Relaxed crystal structures

Be2AlPN4 (I-42m), relaxed in r2SCAN:
{"group": "I-42m", "cell": {"a": 4.123, "c": 7.88}, "sites": [["Al", "2a", 0, 0, 0], ["P", "2b", 0, 0, 0.5], ["Be", "4d", 0, 0.5, 0.25], ["N", "8i", 0.2723, 0.2723, 0.1251]]}

Be2AlPN4 (P-4m2), relaxed in r2SCAN:
{"group": "P-4m2", "cell": {"a": 2.87, "c": 8.236}, "sites": [["Al", "1a", 0, 0, 0], ["P", "1d", 0, 0, 0.5], ["Be", "2f", 0.5, 0.5, 0.2351], ["N", "2g", 0, 0.5, 0.1423], ["N", "2g", 0, 0.5, 0.6078]]}

LiAlBPN4 (I-4), relaxed in r2SCAN:
{"group": "I-4", "cell": {"a": 4.246, "c": 7.382}, "sites": [["Al", "2a", 0, 0, 0], ["P", "2b", 0, 0, 0.5], ["Li", "2c", 0, 0.5, 0.25], ["B", "2d", 0, 0.5, 0.75], ["N", "8g", 0.3125, 0.2356, 0.1246]]}

BeAlON (P63mc), relaxed in r2SCAN:
{"group": "P6_3mc", "cell": {"a": 2.806, "c": 9.059}, "sites": [["Al", "2b", "1/3", "2/3", 0], ["N", "2b", "1/3", "2/3", 0.6313], ["Be", "2a", 0, 0, 0.2129], ["O", "2a", 0, 0, 0.3909]]}

Be2AlPN4 (I-42m), relaxed in r2SCANh:
{"group": "I-42m", "cell": {"a": 4.115, "c": 7.861}, "sites": [["Al", "2a", 0, 0, 0], ["P", "2b", 0, 0, 0.5], ["Be", "4d", 0, 0.5, 0.25], ["N", "8i", 0.2724, 0.2724, 0.125]]}

Be2AlPN4 (I-4), relaxed in r2SCAN:
{"group": "I-4", "cell": {"a": 4.061, "c": 8.162}, "sites": [["Be", "2a", 0, 0, 0], ["P", "2b", 0, 0, 0.5], ["Be", "2c", 0, 0.5, 0.25], ["Al", "2d", 0, 0.5, 0.75], ["N", "8g", 0.2541, 0.2745, 0.117]]}

Be2AlPN4 (Pmn21), relaxed in r2SCAN:
{"group": "Pmn2_1", "cell": {"a": 5.817, "b": 4.941, "c": 4.669}, "sites": [["Be", "4b", 0.2506, 0.3328, 0], ["Al", "2a", 0, 0.1663, 0.4954], ["P", "2a", 0, 0.8206, 0.0017], ["N", "4b", 0.2289, 0.6645, 0.8769], ["N", "2a", 0, 0.1427, 0.8996], ["N", "2a", 0, 0.8106, 0.3556]]}

Be2AlPN4 (Pnma), relaxed in r2SCAN:
{"group": "Pnma", "cell": {"a": 9.924, "b": 5.859, "c": 4.734}, "sites": [["Be", "8d", 0.1685, 0.5068, 0.3125], ["Al", "4c", 0.4217, 0.75, 0.1916], ["P", "4c", 0.4099, 0.25, 0.3167], ["N", "8d", 0.3302, 0.0253, 0.195], ["N", "4c", 0.0683, 0.25, 0.285], ["N", "4c", 0.0959, 0.75, 0.1674]]}
